Relaxed structures from a DFT study of H on O's site in HfZrO4 (P21)

They can include metastable forms and reference structures, such as a clean host or a free molecule. Learned potentials proposed many of the starting structures, and made any amorphous part.

A periodic cell (HHf16O63Zr16, net moment 1 μB), relaxed in HSE06:
96
Lattice="-0.0046 0 10.5321 10.0993 0 5.2652 -0.0023 10.1551 5.266" pbc="T T T"
H 2.219 0.897 1.88
Zr 1.152 2.634 2.49
O 2.855 3.299 3.356
O 0.193 1.288 3.826
O 5.232 1.284 3.881
O 0.173 6.364 3.854
O 0.177 3.831 4.061
O 2.819 0.734 4.502
O 7.927 0.725 4.569
O 2.855 5.832 4.557
Hf 3.876 2.529 5.08
Hf 1.168 0.001 5.434
Hf 6.215 0.007 5.425
Hf 1.184 5.091 5.451
O 2.188 3.272 5.971
O 7.241 3.274 5.973
O 2.198 8.382 5.965
O 4.852 1.268 6.475
O 10.018 1.286 6.478
O 4.862 6.343 6.473
O 4.869 3.807 6.685
O 2.174 0.72 7.186
O 7.245 0.739 7.173
O 2.18 5.797 7.187
O 7.218 5.805 7.187
Zr 1.182 2.548 7.726
Zr 6.226 2.545 7.735
Zr 6.217 7.625 7.73
Zr 1.186 7.664 7.731
Zr 3.866 0.002 8.066
Zr 8.925 0.013 8.062
Zr 3.861 5.082 8.073
Zr 8.899 5.107 8.072
Zr 3.808 10.089 8.057
O 2.869 3.244 8.617
O 7.92 3.268 8.608
O 2.932 8.197 8.607
O 7.924 8.332 8.605
O 0.167 1.27 9.097
O 5.215 1.27 9.112
O 5.245 6.34 9.127
O 0.186 6.357 9.124
O 0.181 3.809 9.329
O 5.232 3.801 9.336
O 0.178 8.897 9.323
O 5.232 8.896 9.313
O 7.91 0.744 9.817
O 7.907 5.804 9.835
O 2.845 0.723 9.881
O 2.879 5.769 9.851
Hf 3.862 2.538 10.387
Hf 8.909 2.546 10.363
Hf 3.88 7.596 10.368
Hf 8.907 7.613 10.366
Hf 6.219 0 10.699
Hf 1.167 5.089 10.692
Hf 6.221 5.067 10.709
O 7.236 3.269 11.247
O 7.213 8.342 11.226
O 2.188 8.352 11.228
O 2.172 3.277 11.261
O 4.864 1.26 11.726
O 9.908 1.276 11.724
O 9.918 6.363 11.745
O 4.865 6.342 11.753
O 9.916 3.818 11.948
O 4.864 8.896 11.948
O 9.872 8.899 11.905
O 4.86 3.804 11.958
O 7.218 0.721 12.456
O 2.16 5.8 12.457
O 7.229 5.801 12.457
Zr 6.209 2.526 13.013
Zr 1.181 7.618 12.99
Zr 6.234 7.624 12.996
Zr 8.902 0.001 13.315
Zr 3.863 5.092 13.337
Zr 8.919 5.088 13.335
O 7.916 3.255 13.885
O 2.868 8.346 13.874
O 7.926 8.346 13.868
O 5.228 6.356 14.387
O 5.219 3.821 14.594
O 0.179 8.893 14.579
O 5.237 8.891 14.579
O 7.904 5.819 15.091
Hf 8.917 2.533 15.622
Hf 3.882 7.619 15.626
Hf 8.917 7.616 15.626
Hf 1.136 10.122 15.921
Hf 6.221 5.074 15.97
O 7.245 8.361 16.508
O 9.905 6.36 17.007
O 9.894 3.833 17.212
O 4.871 8.871 17.181
O 9.92 8.894 17.21

A periodic cell (HHf16O63Zr16, charge -1), relaxed in HSE06:
96
Lattice="-0.0046 0 10.5321 10.0993 0 5.2652 -0.0023 10.1551 5.266" pbc="T T T"
Zr 1.163 2.656 2.482
O 2.861 3.311 3.359
O 0.179 6.377 3.85
O 0.204 1.323 3.852
O 5.225 1.295 3.873
O 0.181 3.851 4.061
O 2.818 0.736 4.49
O 2.879 5.803 4.548
O 7.923 0.742 4.566
Hf 3.889 2.534 5.073
Hf 1.161 0.012 5.426
Hf 6.208 0.009 5.408
Hf 1.199 5.104 5.465
O 2.161 8.241 5.862
O 2.191 3.261 5.967
O 7.253 3.279 5.973
O 4.852 1.268 6.468
O 10.026 1.301 6.502
O 4.869 6.342 6.472
O 4.882 3.803 6.692
O 2.172 0.715 7.187
O 7.255 0.734 7.164
O 2.192 5.769 7.193
O 7.223 5.818 7.187
Zr 6.241 2.531 7.734
Zr 1.183 2.551 7.732
Zr 6.201 7.645 7.73
Zr 1.195 7.744 7.704
Zr 3.684 10.059 8.017
Zr 3.867 0.003 8.066
Zr 8.975 0.025 8.053
Zr 3.861 5.077 8.078
Zr 8.904 5.118 8.072
O 2.878 3.223 8.619
O 7.926 3.274 8.604
O 2.97 8.157 8.591
O 7.922 8.341 8.597
O 0.167 1.299 9.106
O 5.216 1.27 9.102
O 5.257 6.339 9.125
O 0.19 6.388 9.132
O 0.19 3.834 9.325
O 0.141 8.914 9.344
O 5.222 8.904 9.297
O 5.23 3.792 9.352
O 7.915 0.76 9.807
O 7.912 5.792 9.832
O 2.865 0.688 9.901
O 2.895 5.766 9.857
Hf 3.856 2.527 10.405
Hf 8.919 2.559 10.363
Hf 3.894 7.598 10.366
Hf 8.91 7.62 10.352
Hf 6.229 0.007 10.691
Hf 1.167 5.123 10.686
Hf 6.228 5.062 10.711
O 2.177 3.329 11.249
O 7.243 3.272 11.246
O 7.18 8.323 11.195
O 2.183 8.358 11.202
O 4.898 1.263 11.711
O 9.909 1.285 11.731
O 4.869 6.338 11.75
O 9.919 6.362 11.74
O 9.924 3.824 11.949
O 4.86 8.902 11.936
O 9.77 8.879 11.853
O 4.869 3.797 11.97
H 2.385 1.152 12.35
O 7.235 0.715 12.454
O 2.163 5.819 12.458
O 7.237 5.804 12.456
Zr 6.219 2.51 13.019
Zr 1.181 7.64 12.995
Zr 6.246 7.636 12.982
Zr 8.928 0.015 13.334
Zr 3.868 5.095 13.329
Zr 8.942 5.113 13.331
O 2.898 8.329 13.837
O 7.926 3.265 13.883
O 7.923 8.349 13.862
O 5.243 6.355 14.377
O 5.228 3.827 14.599
O 0.193 8.91 14.58
O 5.249 8.896 14.566
O 7.911 5.82 15.092
Hf 8.936 2.54 15.614
Hf 3.897 7.602 15.603
Hf 8.908 7.623 15.627
Hf 6.231 5.073 15.974
Hf 1.182 10.079 16.031
O 7.228 8.362 16.504
O 9.902 6.378 17.015
O 9.9 3.849 17.206
O 4.84 8.878 17.165
O 9.92 8.906 17.212

A periodic cell (HHf16O63Zr16, charge -2, net moment 1 μB), relaxed in HSE06:
96
Lattice="-0.0046 0 10.5321 10.0993 0 5.2652 -0.0023 10.1551 5.266" pbc="T T T"
Zr 1.158 2.647 2.488
O 2.873 3.299 3.336
O 0.181 1.334 3.852
O 5.237 1.301 3.88
O 0.189 6.384 3.858
O 0.185 3.859 4.069
O 2.792 0.792 4.515
O 7.922 0.739 4.565
O 2.898 5.779 4.555
Hf 3.881 2.531 5.068
Hf 1.167 0.024 5.417
Hf 6.2 0.009 5.387
Hf 1.205 5.115 5.473
O 2.119 8.114 5.849
O 2.193 3.278 5.962
O 7.259 3.275 5.968
O 4.855 1.272 6.468
O 10.032 1.297 6.501
O 4.869 6.335 6.477
O 4.891 3.803 6.698
O 2.167 0.723 7.175
O 7.258 0.73 7.159
O 2.177 5.744 7.218
O 7.227 5.815 7.191
Zr 6.253 2.528 7.728
Zr 1.182 2.555 7.733
Zr 1.18 7.723 7.71
Zr 6.198 7.659 7.731
Zr 8.983 0.021 8.045
Zr 3.593 10.068 7.956
Zr 3.866 0.019 8.058
Zr 3.865 5.077 8.081
Zr 8.907 5.128 8.079
O 2.882 3.24 8.611
O 7.931 3.28 8.603
O 2.952 8.163 8.599
O 7.939 8.337 8.595
O 0.135 1.343 9.068
O 5.23 1.276 9.093
O 5.257 6.336 9.123
O 0.184 6.389 9.147
O 0.192 3.85 9.333
O 5.26 8.879 9.285
O 5.233 3.796 9.354
O 0.133 8.918 9.352
O 2.861 0.733 9.813
O 7.909 0.761 9.803
O 7.918 5.798 9.837
O 2.897 5.774 9.863
Hf 8.937 7.645 10.345
Hf 3.853 2.527 10.39
Hf 8.919 2.561 10.364
Hf 3.902 7.615 10.354
Hf 6.225 0.011 10.692
Hf 1.174 5.13 10.7
Hf 6.232 5.067 10.714
O 2.181 3.341 11.246
O 7.245 3.277 11.245
O 7.194 8.323 11.197
O 2.19 8.368 11.208
O 4.9 1.28 11.695
O 9.911 1.289 11.718
O 4.87 6.348 11.747
O 9.902 6.354 11.752
O 4.861 8.907 11.915
O 9.772 8.87 11.86
O 4.874 3.805 11.972
O 9.922 3.824 11.953
H 2.347 1.14 12.273
O 7.237 0.713 12.454
O 2.164 5.829 12.47
O 7.228 5.8 12.466
Zr 6.213 2.502 13.023
Zr 6.249 7.647 12.972
Zr 1.181 7.666 13.011
Zr 8.95 0.022 13.345
Zr 3.872 5.098 13.326
Zr 8.935 5.11 13.338
O 2.915 8.331 13.84
O 7.922 3.269 13.883
O 7.927 8.339 13.864
O 5.248 6.365 14.38
O 5.26 8.908 14.544
O 5.227 3.834 14.6
O 0.224 8.932 14.583
O 7.912 5.819 15.101
Hf 8.952 2.53 15.61
Hf 3.912 7.603 15.601
Hf 8.91 7.629 15.635
Hf 6.233 5.069 15.978
Hf 1.314 10.056 16.18
O 7.231 8.363 16.504
O 9.904 6.385 17.028
O 4.847 8.856 17.128
O 9.9 3.851 17.211
O 9.92 8.911 17.212

A periodic cell (HHf16O63Zr16, charge -3), relaxed in HSE06:
96
Lattice="-0.0046 0 10.5321 10.0993 0 5.2652 -0.0023 10.1551 5.266" pbc="T T T"
Zr 1.634 2.008 2.56
Zr 3.737 0.002 2.702
O 2.84 3.466 3.479
O 0.181 6.361 3.825
O 0.124 1.263 3.929
O 5.228 1.261 3.873
O 0.064 3.88 4.175
O 2.702 0.905 4.46
O 7.922 0.708 4.577
O 2.855 5.883 4.579
Hf 3.877 2.564 5.066
Hf 1.125 0.031 5.432
Hf 1.192 5.069 5.432
O 2.206 8.363 5.948
O 7.195 3.216 5.963
O 2.215 3.306 6.036
O 4.831 1.245 6.446
O 9.978 1.268 6.52
O 4.869 6.329 6.465
O 4.863 3.794 6.709
O 2.158 0.73 7.15
O 7.231 0.696 7.174
O 2.182 5.821 7.203
O 7.232 5.778 7.196
Zr 6.219 2.503 7.74
Zr 6.202 7.613 7.728
Zr 1.175 7.713 7.718
Zr 1.177 2.545 7.757
Zr 8.988 0.015 8.043
Zr 8.955 5.021 8.061
Zr 3.823 5.057 8.092
O 7.876 3.246 8.617
O 2.899 8.255 8.62
O 7.915 8.331 8.589
O 2.859 3.235 8.656
O 5.211 1.239 9.074
O 0.172 1.278 9.148
O 5.214 6.315 9.098
O 0.167 6.361 9.104
O 0.218 3.807 9.316
O 0.154 8.87 9.332
O 5.246 8.854 9.318
O 5.198 3.767 9.387
O 2.844 0.684 9.739
O 7.895 0.737 9.8
O 2.851 5.787 9.846
O 7.872 5.807 9.827
Hf 3.867 7.6 10.347
Hf 8.904 7.585 10.329
Hf 3.808 2.466 10.441
Hf 8.912 2.551 10.367
Hf 6.214 5.041 10.706
Hf 6.208 10.14 10.673
Hf 1.162 5.04 10.765
O 7.205 8.309 11.207
O 2.201 8.418 11.218
O 2.217 3.339 11.329
O 7.247 3.282 11.272
O 4.984 1.249 11.661
O 4.879 6.333 11.721
O 9.922 6.333 11.715
O 9.887 1.289 11.774
O 9.8 8.836 11.848
H 2.565 0.932 11.855
O 4.867 8.873 11.925
O 4.871 3.788 12.01
O 9.933 3.804 11.995
O 2.193 5.881 12.444
O 7.243 0.691 12.459
O 7.235 5.787 12.467
Zr 6.218 2.506 13.025
Zr 6.245 7.614 12.974
Zr 1.174 7.65 12.985
Zr 3.841 5.096 13.348
Zr 8.935 5.078 13.332
Zr 3.855 10.152 13.294
Zr 8.915 0.013 13.354
O 7.935 3.244 13.896
O 2.89 8.329 13.851
O 7.923 8.322 13.861
O 5.238 6.348 14.384
O 5.254 8.88 14.543
O 5.261 3.81 14.608
O 0.185 8.881 14.551
O 7.91 5.792 15.101
Hf 3.901 7.627 15.615
Hf 8.92 7.592 15.619
Hf 8.957 2.556 15.672
Hf 6.251 10.121 15.93
Hf 6.24 5.055 15.995
Hf 1.162 10.117 16.008
O 7.239 8.316 16.496
O 9.936 6.394 17.011
O 9.757 3.895 17.089
O 4.877 8.855 17.144
O 9.902 8.913 17.192

A periodic cell (HHf16O63Zr16, charge +1), relaxed in DD-RSH-CAM:
96
Lattice="-0.0046 0 10.5321 10.0993 0 5.2652 -0.0023 10.1551 5.266" pbc="T T T"
H 2.218 0.759 1.931
Zr 1.136 2.611 2.5
O 2.85 3.273 3.351
O 0.176 1.265 3.8
O 0.151 6.344 3.825
O 5.248 1.26 3.861
O 0.171 3.808 4.066
O 2.83 0.762 4.472
O 2.825 5.848 4.531
O 7.919 0.736 4.552
Hf 3.865 2.526 5.102
Hf 1.179 5.075 5.438
O 2.21 3.304 5.989
O 7.258 3.288 5.987
O 2.228 8.436 6.016
O 10.045 1.278 6.443
O 4.881 6.338 6.444
O 4.881 1.264 6.463
O 4.885 3.802 6.702
O 2.211 0.755 7.158
O 7.274 0.767 7.168
O 2.2 5.846 7.162
O 7.241 5.821 7.161
Zr 1.181 2.533 7.726
Zr 6.234 2.539 7.739
Zr 1.187 7.614 7.738
Zr 6.248 7.588 7.724
Zr 3.86 5.069 8.056
Zr 8.897 5.084 8.06
Zr 3.957 10.116 8.118
O 2.839 3.29 8.635
O 7.902 3.291 8.626
O 2.852 8.389 8.627
O 7.898 8.356 8.618
O 0.149 1.252 9.06
O 5.203 1.267 9.113
O 0.16 6.34 9.088
O 5.202 6.35 9.091
O 0.159 3.796 9.346
O 5.211 3.81 9.34
O 0.17 8.883 9.34
O 5.214 8.898 9.346
O 7.889 0.754 9.809
O 2.831 5.838 9.802
O 7.876 5.835 9.801
O 2.817 0.762 9.853
Hf 3.855 2.535 10.37
Hf 8.902 2.524 10.363
Hf 3.861 7.593 10.369
Hf 8.895 7.592 10.363
Hf 1.173 5.063 10.687
Hf 6.219 5.064 10.698
Hf 1.185 10.138 10.696
Hf 6.249 10.15 10.725
O 2.19 3.269 11.282
O 7.249 3.289 11.26
O 2.214 8.374 11.259
O 7.252 8.371 11.26
O 9.931 1.264 11.697
O 4.871 6.343 11.72
O 9.929 6.353 11.717
O 4.817 1.248 11.764
O 4.878 3.804 11.963
O 9.931 3.807 11.963
O 4.888 8.885 11.982
O 9.941 8.893 11.959
O 7.221 0.755 12.44
O 2.183 5.811 12.434
O 7.239 5.819 12.435
Zr 6.228 2.544 13.004
Zr 1.182 7.596 12.991
Zr 6.232 7.601 13.01
Zr 3.854 5.07 13.326
Zr 8.905 5.07 13.326
Zr 3.861 10.144 13.335
Zr 8.914 10.137 13.332
O 7.894 3.281 13.898
O 2.826 8.38 13.905
O 7.902 8.367 13.885
O 5.198 6.342 14.357
O 5.199 3.803 14.607
O 0.147 8.873 14.596
O 5.206 8.881 14.621
O 7.879 5.84 15.064
Hf 8.914 2.515 15.625
Hf 3.858 7.604 15.636
Hf 8.913 7.603 15.624
Hf 1.133 10.103 15.882
Hf 6.226 5.057 15.955
Hf 6.218 10.143 15.97
O 7.265 8.386 16.521
O 9.927 6.344 16.975
O 9.911 3.817 17.235
O 4.901 8.869 17.246
O 9.942 8.882 17.229
Zr 8.888 10.14 18.565

A periodic cell (HHf16O63Zr16, net moment 1 μB), relaxed in DD-RSH-CAM:
96
Lattice="-0.0046 0 10.5321 10.0993 0 5.2652 -0.0023 10.1551 5.266" pbc="T T T"
H 2.209 0.888 1.884
Zr 1.15 2.624 2.497
O 2.83 3.327 3.374
O 0.173 1.276 3.801
O 0.154 6.354 3.828
O 5.229 1.286 3.873
O 0.164 3.817 4.075
O 2.809 0.756 4.5
O 2.834 5.856 4.543
O 7.912 0.738 4.55
Hf 3.872 2.516 5.081
Hf 1.19 5.073 5.447
O 2.207 3.29 5.991
O 7.258 3.292 5.989
O 2.22 8.415 5.998
O 4.87 1.263 6.46
O 10.035 1.282 6.451
O 4.877 6.337 6.455
O 4.888 3.801 6.71
O 2.194 0.743 7.177
O 7.266 0.763 7.158
O 2.193 5.816 7.175
O 7.238 5.83 7.174
Zr 1.187 2.535 7.728
Zr 6.228 2.534 7.742
Zr 1.188 7.638 7.735
Zr 6.22 7.615 7.733
Zr 3.811 10.083 8.047
Zr 8.915 0 8.055
Zr 3.857 5.069 8.07
Zr 8.895 5.093 8.066
O 2.847 3.268 8.63
O 7.898 3.292 8.624
O 2.899 8.204 8.625
O 7.902 8.353 8.618
O 0.152 1.256 9.072
O 5.197 1.261 9.089
O 0.17 6.343 9.1
O 5.227 6.331 9.104
O 0.161 3.799 9.35
O 0.172 8.889 9.333
O 5.214 8.889 9.331
O 5.214 3.797 9.356
O 7.893 0.761 9.799
O 2.863 5.776 9.839
O 7.889 5.824 9.816
O 2.826 0.744 9.868
Hf 3.858 2.528 10.387
Hf 8.904 2.532 10.362
Hf 3.871 7.584 10.365
Hf 8.9 7.601 10.369
Hf 1.174 5.067 10.696
Hf 6.226 5.055 10.707
Hf 1.177 10.143 10.7
Hf 6.216 10.152 10.687
O 2.207 8.37 11.249
O 7.236 8.363 11.248
O 2.189 3.286 11.279
O 7.257 3.292 11.264
O 4.897 1.264 11.698
O 9.927 1.269 11.701
O 4.883 6.336 11.734
O 9.935 6.354 11.721
O 9.903 8.895 11.932
O 4.874 3.797 11.982
O 9.932 3.809 11.97
O 4.881 8.886 11.968
O 7.24 0.747 12.441
O 2.183 5.826 12.443
O 7.249 5.826 12.443
Zr 6.214 2.515 13.017
Zr 1.187 7.605 12.993
Zr 6.237 7.614 13
Zr 3.859 5.085 13.335
Zr 8.912 5.072 13.329
Zr 3.862 10.148 13.324
O 7.895 3.278 13.899
O 2.842 8.376 13.895
O 7.908 8.371 13.883
O 5.21 6.353 14.368
O 5.198 3.821 14.611
O 0.16 8.883 14.595
O 5.22 8.887 14.595
O 7.886 5.836 15.073
Hf 8.908 2.517 15.623
Hf 3.876 7.612 15.63
Hf 8.914 7.603 15.625
Hf 1.131 10.111 15.903
Hf 6.225 5.062 15.969
Hf 6.226 10.142 15.962
O 7.27 8.379 16.525
O 9.924 6.354 16.984
O 9.909 3.823 17.238
O 4.89 8.859 17.19
O 9.937 8.883 17.228
Zr 8.892 10.141 18.571

A periodic cell (HHf16O63Zr16, charge -1), relaxed in DD-RSH-CAM:
96
Lattice="-0.0046 0 10.5321 10.0993 0 5.2652 -0.0023 10.1551 5.266" pbc="T T T"
Zr 1.161 2.641 2.491
O 2.837 3.332 3.375
O 0.177 1.32 3.837
O 0.16 6.371 3.826
O 5.211 1.288 3.853
O 0.166 3.842 4.079
O 2.804 0.756 4.481
O 7.904 0.759 4.547
O 2.86 5.824 4.531
Hf 3.883 2.52 5.075
Hf 1.167 0 5.422
Hf 1.207 5.091 5.465
O 2.184 8.266 5.882
O 2.21 3.281 5.984
O 7.271 3.297 5.989
O 4.872 1.26 6.448
O 10.04 1.298 6.48
O 4.888 6.334 6.451
O 4.901 3.796 6.717
O 2.192 0.738 7.171
O 7.278 0.756 7.15
O 2.214 5.795 7.178
O 7.245 5.84 7.171
Zr 1.187 2.538 7.734
Zr 6.246 2.517 7.739
Zr 6.207 7.63 7.732
Zr 1.2 7.735 7.706
Zr 8.974 0.011 8.047
Zr 3.696 10.047 8.029
Zr 3.855 5.064 8.075
Zr 8.899 5.107 8.071
O 2.856 3.247 8.634
O 7.904 3.297 8.62
O 2.956 8.169 8.612
O 7.9 8.363 8.612
O 0.142 1.294 9.079
O 5.197 1.263 9.078
O 5.239 6.33 9.102
O 0.172 6.379 9.111
O 0.17 3.827 9.347
O 5.21 8.891 9.32
O 5.211 3.785 9.374
O 0.128 8.908 9.355
O 7.895 0.779 9.79
O 2.878 5.778 9.843
O 7.893 5.812 9.815
O 2.844 0.711 9.883
Hf 3.849 2.514 10.408
Hf 8.912 2.546 10.365
Hf 3.886 7.581 10.37
Hf 8.904 7.608 10.356
Hf 6.232 5.049 10.709
Hf 1.172 5.108 10.686
Hf 6.213 10.15 10.674
O 7.195 8.34 11.211
O 2.2 8.378 11.217
O 2.191 3.344 11.269
O 7.261 3.293 11.262
O 4.924 1.261 11.686
O 9.926 1.277 11.71
O 4.887 6.328 11.732
O 9.936 6.351 11.72
O 9.778 8.863 11.864
O 4.884 3.789 11.993
O 9.942 3.816 11.971
O 4.875 8.893 11.957
H 2.433 1.173 12.345
O 7.255 0.739 12.438
O 2.185 5.844 12.442
O 7.258 5.827 12.442
Zr 6.223 2.499 13.02
Zr 1.184 7.627 12.996
Zr 6.25 7.623 12.985
Zr 8.921 0.001 13.326
Zr 3.863 5.083 13.326
Zr 8.937 5.1 13.328
Zr 3.86 10.145 13.327
O 7.904 3.288 13.897
O 2.875 8.352 13.852
O 7.902 8.373 13.875
O 5.224 6.349 14.355
O 5.208 3.82 14.62
O 0.172 8.9 14.595
O 5.231 8.888 14.585
O 7.891 5.838 15.074
Hf 8.927 2.529 15.614
Hf 3.894 7.59 15.606
Hf 8.903 7.61 15.625
Hf 6.236 5.06 15.972
Hf 1.179 10.066 16.019
Hf 6.234 10.149 15.951
O 7.248 8.38 16.519
O 9.919 6.371 16.994
O 9.917 3.842 17.233
O 4.858 8.869 17.188
O 9.937 8.9 17.23

A periodic cell (HHf16O63Zr16, charge -2, net moment 1 μB), relaxed in DD-RSH-CAM:
96
Lattice="-0.0046 0 10.5321 10.0993 0 5.2652 -0.0023 10.1551 5.266" pbc="T T T"
Zr 1.159 2.636 2.493
O 2.854 3.32 3.35
O 0.16 1.326 3.828
O 0.173 6.38 3.837
O 5.219 1.291 3.859
O 0.175 3.85 4.085
O 2.773 0.811 4.501
O 7.903 0.753 4.549
O 2.883 5.794 4.54
Hf 3.876 2.519 5.071
Hf 1.17 0.011 5.418
Hf 1.214 5.102 5.474
O 2.13 8.121 5.865
O 2.212 3.293 5.979
O 7.275 3.289 5.983
O 4.871 1.263 6.449
O 10.052 1.286 6.478
O 4.888 6.326 6.457
O 4.911 3.794 6.725
O 7.276 0.752 7.147
O 2.186 0.746 7.163
O 2.196 5.76 7.208
O 7.248 5.839 7.18
Zr 1.187 2.542 7.735
Zr 6.257 2.515 7.736
Zr 6.201 7.648 7.736
Zr 1.186 7.707 7.713
Zr 8.976 0.011 8.038
Zr 3.598 10.059 7.956
Zr 3.86 0.006 8.051
Zr 3.861 5.062 8.08
Zr 8.906 5.116 8.077
O 2.86 3.26 8.624
O 7.909 3.304 8.617
O 2.937 8.18 8.613
O 7.921 8.359 8.607
O 0.102 1.347 9.032
O 5.21 1.265 9.069
O 5.24 6.326 9.102
O 0.167 6.381 9.128
O 5.248 8.868 9.3
O 0.171 3.847 9.356
O 5.214 3.789 9.379
O 0.12 8.914 9.361
O 2.841 0.745 9.804
O 7.889 0.78 9.788
O 7.902 5.817 9.819
O 2.881 5.785 9.852
Hf 8.934 7.638 10.349
Hf 3.844 2.515 10.39
Hf 8.917 2.549 10.362
Hf 3.895 7.601 10.355
Hf 1.178 5.115 10.703
Hf 6.239 5.054 10.711
Hf 6.202 10.15 10.65
O 7.208 8.341 11.214
O 2.206 8.387 11.222
O 7.266 3.298 11.26
O 2.199 3.356 11.263
O 4.929 1.283 11.672
O 9.928 1.281 11.693
O 4.888 6.34 11.728
O 9.919 6.344 11.733
O 4.874 8.897 11.934
O 9.784 8.856 11.875
O 4.89 3.798 11.997
O 9.939 3.814 11.976
H 2.376 1.17 12.29
O 7.257 0.738 12.439
O 7.248 5.824 12.453
O 2.186 5.856 12.458
Zr 6.218 2.492 13.025
Zr 6.253 7.636 12.975
Zr 1.185 7.657 13.017
Zr 8.94 0.01 13.337
Zr 3.868 5.09 13.323
Zr 8.932 5.1 13.333
O 7.899 3.294 13.897
O 2.895 8.355 13.855
O 7.907 8.366 13.877
O 5.231 6.36 14.359
O 5.206 3.83 14.621
O 0.207 8.932 14.598
O 5.245 8.9 14.56
O 7.893 5.838 15.084
Hf 8.944 2.516 15.608
Hf 3.91 7.589 15.601
Hf 8.906 7.614 15.633
Hf 6.24 5.054 15.979
Hf 6.229 10.152 15.954
Hf 1.319 10.041 16.172
O 7.253 8.38 16.52
O 9.921 6.381 17.011
O 4.861 8.845 17.144
O 9.916 3.842 17.237
O 9.936 8.903 17.23

A periodic cell (HHf16O63Zr16, charge -3), relaxed in DD-RSH-CAM:
96
Lattice="-0.0046 0 10.5321 10.0993 0 5.2652 -0.0023 10.1551 5.266" pbc="T T T"
Zr 1.648 1.994 2.563
O 2.827 3.471 3.497
O 0.16 6.357 3.798
O 0.118 1.255 3.915
O 5.218 1.253 3.857
O 0.033 3.887 4.204
O 2.695 0.914 4.457
O 7.906 0.726 4.561
O 2.836 5.893 4.56
Hf 3.874 2.554 5.075
Hf 1.128 0.02 5.431
Hf 1.199 5.056 5.434
O 7.209 3.232 5.98
O 2.219 8.371 5.958
O 2.231 3.321 6.055
O 4.849 1.238 6.433
O 4.889 6.323 6.442
O 9.993 1.255 6.502
O 4.88 3.786 6.737
O 2.179 0.754 7.134
O 7.252 0.719 7.162
O 2.201 5.843 7.194
O 7.253 5.801 7.185
Zr 6.225 2.489 7.745
Zr 6.205 7.602 7.732
Zr 1.179 7.702 7.72
Zr 1.181 2.533 7.764
Zr 8.987 0.008 8.038
Zr 3.734 10.152 7.967
Zr 3.817 5.044 8.09
Zr 8.948 5.009 8.059
O 7.856 3.267 8.632
O 2.881 8.274 8.632
O 7.894 8.356 8.601
O 2.837 3.258 8.671
O 5.195 1.229 9.052
O 0.155 1.271 9.127
O 5.194 6.306 9.073
O 0.144 6.356 9.074
O 0.205 3.8 9.335
O 5.234 8.845 9.334
O 0.142 8.865 9.342
O 5.179 3.761 9.41
O 2.824 0.703 9.714
O 7.878 0.755 9.784
O 2.832 5.8 9.833
O 7.849 5.828 9.811
Hf 3.86 7.59 10.345
Hf 8.9 7.575 10.332
Hf 3.803 2.449 10.438
Hf 8.906 2.536 10.372
Hf 6.217 5.029 10.705
Hf 6.214 10.128 10.67
Hf 1.168 5.024 10.766
O 7.221 8.328 11.222
O 2.217 8.432 11.234
O 7.267 3.3 11.291
O 2.24 3.352 11.35
O 5.003 1.249 11.643
O 4.896 6.33 11.699
O 9.938 6.322 11.69
H 2.574 0.939 11.842
O 9.904 1.284 11.76
O 9.814 8.823 11.864
O 4.881 8.864 11.944
O 4.892 3.784 12.036
O 9.952 3.795 12.023
O 7.264 0.717 12.445
O 2.212 5.896 12.435
O 7.256 5.812 12.454
Zr 6.223 2.497 13.032
Zr 1.173 7.638 12.987
Zr 6.248 7.604 12.976
Zr 8.91 0.002 13.35
Zr 3.835 5.08 13.342
Zr 8.93 5.066 13.327
Zr 3.85 10.139 13.285
O 7.916 3.267 13.912
O 2.868 8.352 13.863
O 7.902 8.35 13.874
O 5.217 6.341 14.357
O 5.242 3.805 14.632
O 0.167 8.875 14.566
O 5.237 8.873 14.56
O 7.892 5.809 15.087
Hf 3.898 7.612 15.615
Hf 8.915 7.581 15.615
Hf 8.954 2.548 15.676
Hf 6.256 10.106 15.929
Hf 6.246 5.042 15.996
Hf 1.166 10.103 15.995
O 7.259 8.335 16.512
O 9.961 6.394 16.983
O 9.764 3.889 17.103
O 4.89 8.846 17.161
O 9.919 8.91 17.212
